Relaxed crystal structures

CuV3N2 (P-6m2), relaxed in r2SCAN:
{"group": "P-6m2", "cell": {"a": 2.784, "c": 9.198}, "sites": [["V", "1c", "1/3", "2/3", 0], ["V", "2g", 0, 0, 0.2693], ["Cu", "1d", "1/3", "2/3", 0.5], ["N", "2i", "2/3", "1/3", 0.1389]]}

CuV3N2 (P-6m2), relaxed in r2SCAN:
{"group": "P-6m2", "cell": {"a": 2.704, "c": 9.582}, "sites": [["V", "1a", 0, 0, 0], ["V", "2g", 0, 0, 0.2734], ["Cu", "1d", "1/3", "2/3", 0.5], ["N", "2i", "2/3", "1/3", 0.1385]]}

Fe2PN3 (Cmc21), relaxed in r2SCAN:
{"group": "Cmc2_1", "cell": {"a": 9.56, "b": 5.403, "c": 4.827}, "sites": [["Fe", "8b", 0.1773, 0.3413, 0.99], ["P", "4a", 0, 0.1558, 0.5005], ["N", "8b", 0.1399, 0.3063, 0.4132], ["N", "4a", 0, 0.123, 0.8504]]}

MnN (Fm-3m), relaxed in OFR2:
{"group": "Fm-3m", "cell": {"a": 4.132}, "sites": [["Mn", "4a", 0, 0, 0], ["N", "4b", 0.5, 0.5, 0.5]]}

MnN (F-43m), relaxed in OFR2:
{"group": "F-43m", "cell": {"a": 4.286}, "sites": [["Mn", "4a", 0, 0, 0], ["N", "4c", 0.25, 0.25, 0.25]]}

Fe3TiN4 (R-3m), relaxed in OFR2:
{"group": "R-3m", "cell": {"a": 2.948, "c": 27.023}, "sites": [["Ti", "3a", 0, 0, 0], ["Fe", "3b", 0, 0, 0.5], ["Fe", "6c", 0, 0, 0.2489], ["N", "6c", 0, 0, 0.1215], ["N", "6c", 0, 0, 0.3762]]}

Mn6Fe2NbN9 (C2/m), relaxed in r2SCAN:
{"group": "C2/m", "cell": {"a": 5.113, "b": 8.955, "c": 7.384, "beta": 90.48}, "sites": [["Mn", "4i", 0.3322, 0, 0.6614], ["Mn", "8j", 0.1675, 0.1675, 0.3332], ["Fe", "4g", 0, 0.3475, 0], ["Nb", "2a", 0, 0, 0], ["N", "2c", 0, 0, 0.5], ["N", "4h", 0, 0.3318, 0.5], ["N", "4i", 0.3332, 0, 0.1775], ["N", "8j", 0.1696, 0.1655, 0.8303]]}

CuZnTi4N3 (P3m1), relaxed in OFR2:
{"group": "P3m1", "cell": {"a": 2.96, "c": 13.29}, "sites": [["N", "1a", 0, 0, 0], ["Ti", "1b", "1/3", "2/3", 0.0943], ["N", "1c", "2/3", "1/3", 0.1853], ["Ti", "1a", 0, 0, 0.2715], ["Cu", "1b", "1/3", "2/3", 0.4258], ["Zn", "1c", "2/3", "1/3", 0.5665], ["Ti", "1a", 0, 0, 0.7292], ["N", "1b", "1/3", "2/3", 0.8145], ["Ti", "1c", "2/3", "1/3", 0.9057]]}

CuZnTi4N3 (P3m1), relaxed in r2SCAN:
{"group": "P3m1", "cell": {"a": 2.97, "c": 13.379}, "sites": [["N", "1a", 0, 0, 0], ["Ti", "1b", "1/3", "2/3", 0.094], ["N", "1c", "2/3", "1/3", 0.1845], ["Ti", "1a", 0, 0, 0.2705], ["Cu", "1b", "1/3", "2/3", 0.4251], ["Zn", "1c", "2/3", "1/3", 0.5667], ["Ti", "1a", 0, 0, 0.7303], ["N", "1b", "1/3", "2/3", 0.8153], ["Ti", "1c", "2/3", "1/3", 0.906]]}

CuZnTi4N3 (Cm), relaxed in OFR2:
{"group": "Cm", "cell": {"a": 5.128, "b": 8.872, "c": 13.321, "beta": 90.22}, "sites": [["N", "2a", 0, 0, 0], ["N", "4b", 0.0002, 0.3334, 0], ["Ti", "2a", 0.3339, 0, 0.0938], ["Ti", "4b", 0.3346, 0.3332, 0.0941], ["N", "2a", 0.668, 0, 0.185], ["N", "4b", 0.6689, 0.334, 0.185], ["Ti", "2a", 0.0019, 0, 0.2712], ["Ti", "4b", 0.0036, 0.3323, 0.2703], ["Zn", "2a", 0.3517, 0, 0.4296], ["Cu", "4b", 0.329, 0.335, 0.4269], ["Cu", "2a", 0.6767, 0, 0.5715], ["Zn", "4b", 0.6576, 0.3299, 0.5685], ["Ti", "2a", -0.0035, 0, 0.7298], ["Ti", "4b", -0.0022, 0.3342, 0.7295], ["N", "2a", 0.331, 0, 0.8148], ["N", "4b", 0.3321, 0.3328, 0.8149], ["Ti", "2a", 0.6656, 0, 0.9057], ["Ti", "4b", 0.6661, 0.3335, 0.9061]]}

Zn2Ti3Nb2N4 (R-3m), relaxed in r2SCAN:
{"group": "R-3m", "cell": {"a": 2.991, "c": 49.748}, "sites": [["Ti", "3a", 0, 0, 0], ["Ti", "6c", 0, 0, 0.7161], ["Nb", "6c", 0, 0, 0.4331], ["Zn", "6c", 0, 0, 0.8117], ["N", "6c", 0, 0, 0.3582], ["N", "6c", 0, 0, 0.0734]]}
